Relaxed structures from a DFT study of Pt on Si's site next to interstitial H in Si (Fd-3m)

They can include metastable forms, forms that only their symmetry keeps from distorting, and reference structures, such as a clean host or a free molecule. Many lattices were held, and may come from another functional. Learned potentials proposed many of the starting structures, and made any amorphous part.

A supercell with the defect (1 H, 1 Pt and 215 Si atoms, net moment 1 μB), relaxed in HSE06:
217
Lattice="16.3327 0 0 0 0 16.3327 0 -16.3327 0" pbc="T T T"
Si 6.155 -15.679 0.649
Si 0.68 -15.651 0.68
Si 11.575 -15.649 0.651
Si 3.413 -12.941 0.676
Si 8.849 -12.932 0.678
Si 14.294 -12.925 0.679
Si 0.675 -10.214 0.681
Si 6.125 -10.208 0.681
Si 11.567 -10.206 0.682
Si 3.379 -7.508 0.686
Si 8.842 -7.482 0.686
Si 14.28 -7.476 0.684
Si 0.677 -4.764 0.682
Si 6.078 -4.797 0.654
Si 11.55 -4.729 0.684
Pt 8.84 -2.165 0.69
Si 3.399 -2.044 0.679
Si 14.291 -2.037 0.683
H 7.969 -3.208 1.564
Si 4.783 -14.313 2.036
Si 10.225 -14.294 2.025
Si 15.653 -14.288 2.041
Si 2.049 -11.574 2.041
Si 7.49 -11.57 2.038
Si 12.931 -11.568 2.04
Si 4.765 -8.846 2.043
Si 10.207 -8.845 2.043
Si 15.648 -8.845 2.045
Si 2.036 -6.127 2.043
Si 7.49 -6.107 2.038
Si 4.758 -3.412 2.034
Si 15.651 -3.401 2.042
Si 2.04 -0.682 2.039
Si 7.503 -0.729 2.02
Si 12.93 -0.667 2.033
Si 12.916 -6.11 2.053
Si 10.233 -3.406 2.159
Si 3.411 -15.662 3.397
Si 8.878 -15.682 3.369
Si 14.293 -15.65 3.401
Si 0.687 -12.933 3.401
Si 6.134 -12.941 3.393
Si 11.57 -12.931 3.4
Si 3.409 -10.212 3.402
Si 8.846 -10.208 3.403
Si 14.292 -10.211 3.404
Si 0.679 -7.489 3.406
Si 6.129 -7.477 3.398
Si 11.567 -7.489 3.411
Si 3.4 -4.766 3.403
Si 14.294 -4.762 3.408
Si 6.132 -2.055 3.394
Si 0.68 -2.042 3.403
Si 11.613 -2.025 3.438
Si 8.875 -4.799 3.45
Si 7.491 -14.314 4.743
Si 2.048 -14.295 4.76
Si 12.931 -14.29 4.763
Si 4.768 -11.58 4.759
Si 10.209 -11.57 4.761
Si 15.657 -11.572 4.763
Si 2.045 -8.851 4.763
Si 12.933 -8.851 4.766
Si 7.485 -8.846 4.762
Si 10.215 -6.162 4.806
Si 4.764 -6.125 4.763
Si 15.652 -6.129 4.767
Si 2.039 -3.406 4.764
Si 7.494 -3.412 4.768
Si 12.952 -3.409 4.79
Si 4.765 -0.69 4.763
Si 10.218 -0.683 4.775
Si 15.653 -0.68 4.763
Si 0.685 -15.654 6.122
Si 6.13 -15.662 6.116
Si 11.573 -15.646 6.131
Si 3.406 -12.934 6.122
Si 8.851 -12.942 6.114
Si 14.294 -12.93 6.125
Si 0.682 -10.209 6.125
Si 6.125 -10.212 6.119
Si 11.568 -10.209 6.127
Si 3.404 -7.488 6.124
Si 8.842 -7.508 6.149
Si 14.289 -7.486 6.129
Si 0.679 -4.765 6.127
Si 6.125 -4.766 6.127
Si 11.572 -4.768 6.136
Si 3.402 -2.049 6.125
Si 8.849 -2.045 6.128
Si 14.303 -2.037 6.14
Si 4.768 -14.295 7.479
Si 10.21 -14.288 7.489
Si 15.656 -14.292 7.483
Si 2.044 -11.571 7.484
Si 7.486 -11.574 7.478
Si 12.932 -11.568 7.486
Si 4.765 -8.851 7.483
Si 10.209 -8.858 7.501
Si 15.653 -8.847 7.487
Si 2.042 -6.127 7.485
Si 7.484 -6.127 7.491
Si 12.931 -6.126 7.497
Si 4.764 -3.406 7.488
Si 10.209 -3.403 7.492
Si 15.657 -3.405 7.495
Si 2.044 -0.682 7.484
Si 7.489 -0.682 7.487
Si 12.932 -0.678 7.491
Si 3.406 -15.654 8.842
Si 8.848 -15.65 8.848
Si 14.294 -15.648 8.847
Si 0.682 -12.93 8.845
Si 6.126 -12.932 8.841
Si 11.57 -12.924 8.849
Si 3.403 -10.209 8.845
Si 14.291 -10.206 8.849
Si 0.679 -7.485 8.849
Si 6.122 -7.489 8.848
Si 3.4 -4.765 8.848
Si 0.68 -2.039 8.847
Si 6.124 -2.042 8.847
Si 8.846 -10.214 8.853
Si 11.565 -7.485 8.856
Si 8.845 -4.764 8.85
Si 14.289 -4.762 8.855
Si 11.569 -2.039 8.851
Si 2.044 -14.292 10.204
Si 7.486 -14.288 10.206
Si 12.933 -14.286 10.206
Si 4.764 -11.571 10.204
Si 10.209 -11.565 10.212
Si 15.653 -11.568 10.208
Si 2.04 -8.848 10.207
Si 7.483 -8.844 10.213
Si 12.929 -8.844 10.212
Si 4.761 -6.129 10.208
Si 10.205 -6.119 10.217
Si 15.648 -6.125 10.212
Si 2.033 -3.405 10.204
Si 7.486 -3.4 10.209
Si 12.927 -3.398 10.215
Si 4.764 -0.68 10.207
Si 10.209 -0.677 10.21
Si 15.652 -0.678 10.208
Si 0.68 -15.648 11.566
Si 6.126 -15.65 11.567
Si 11.572 -15.644 11.566
Si 3.402 -12.93 11.566
Si 8.848 -12.925 11.566
Si 14.29 -12.924 11.57
Si 0.678 -10.206 11.57
Si 6.123 -10.21 11.567
Si 11.566 -10.201 11.574
Si 3.398 -7.486 11.571
Si 8.843 -7.475 11.581
Si 14.286 -7.481 11.574
Si 0.672 -4.762 11.572
Si 6.12 -4.761 11.566
Si 11.561 -4.753 11.58
Si 3.387 -2.037 11.557
Si 8.844 -2.037 11.57
Si 14.288 -2.035 11.571
Si 4.764 -14.29 12.928
Si 10.211 -14.281 12.922
Si 15.654 -14.286 12.927
Si 2.041 -11.568 12.928
Si 7.487 -11.568 12.929
Si 12.929 -11.562 12.932
Si 4.761 -8.85 12.927
Si 10.205 -8.838 12.937
Si 15.647 -8.844 12.932
Si 2.031 -6.126 12.93
Si 7.475 -6.108 12.946
Si 12.924 -6.116 12.936
Si 4.737 -3.409 12.908
Si 10.209 -3.379 12.945
Si 15.644 -3.398 12.933
Si 2.036 -0.678 12.928
Si 7.495 -0.667 12.93
Si 12.929 -0.671 12.931
Si 6.089 -2.024 14.247
Si 3.395 -15.646 14.286
Si 8.876 -15.648 14.285
Si 14.293 -15.645 14.288
Si 0.678 -12.924 14.29
Si 6.127 -12.931 14.29
Si 11.572 -12.926 14.288
Si 3.4 -10.209 14.292
Si 8.846 -10.206 14.293
Si 14.286 -10.2 14.294
Si 0.672 -7.485 14.294
Si 6.117 -7.488 14.293
Si 11.56 -7.47 14.3
Si 3.392 -4.767 14.289
Si 14.28 -4.754 14.299
Si 8.844 -4.727 14.313
Si 0.677 -2.039 14.291
Si 11.555 -2.004 14.305
Si 2.038 -14.288 15.649
Si 7.502 -14.293 15.635
Si 12.939 -14.281 15.649
Si 4.722 -6.161 15.646
Si 7.368 -3.401 15.631
Si 4.75 -0.682 15.641
Si 4.766 -11.57 15.651
Si 10.209 -11.568 15.651
Si 15.648 -11.565 15.651
Si 2.027 -8.858 15.651
Si 7.485 -8.845 15.654
Si 12.922 -8.838 15.656
Si 10.195 -6.106 15.666
Si 15.643 -6.12 15.655
Si 2.036 -3.403 15.651
Si 12.916 -3.379 15.652
Si 10.157 -0.689 15.703
Si 15.65 -0.677 15.651
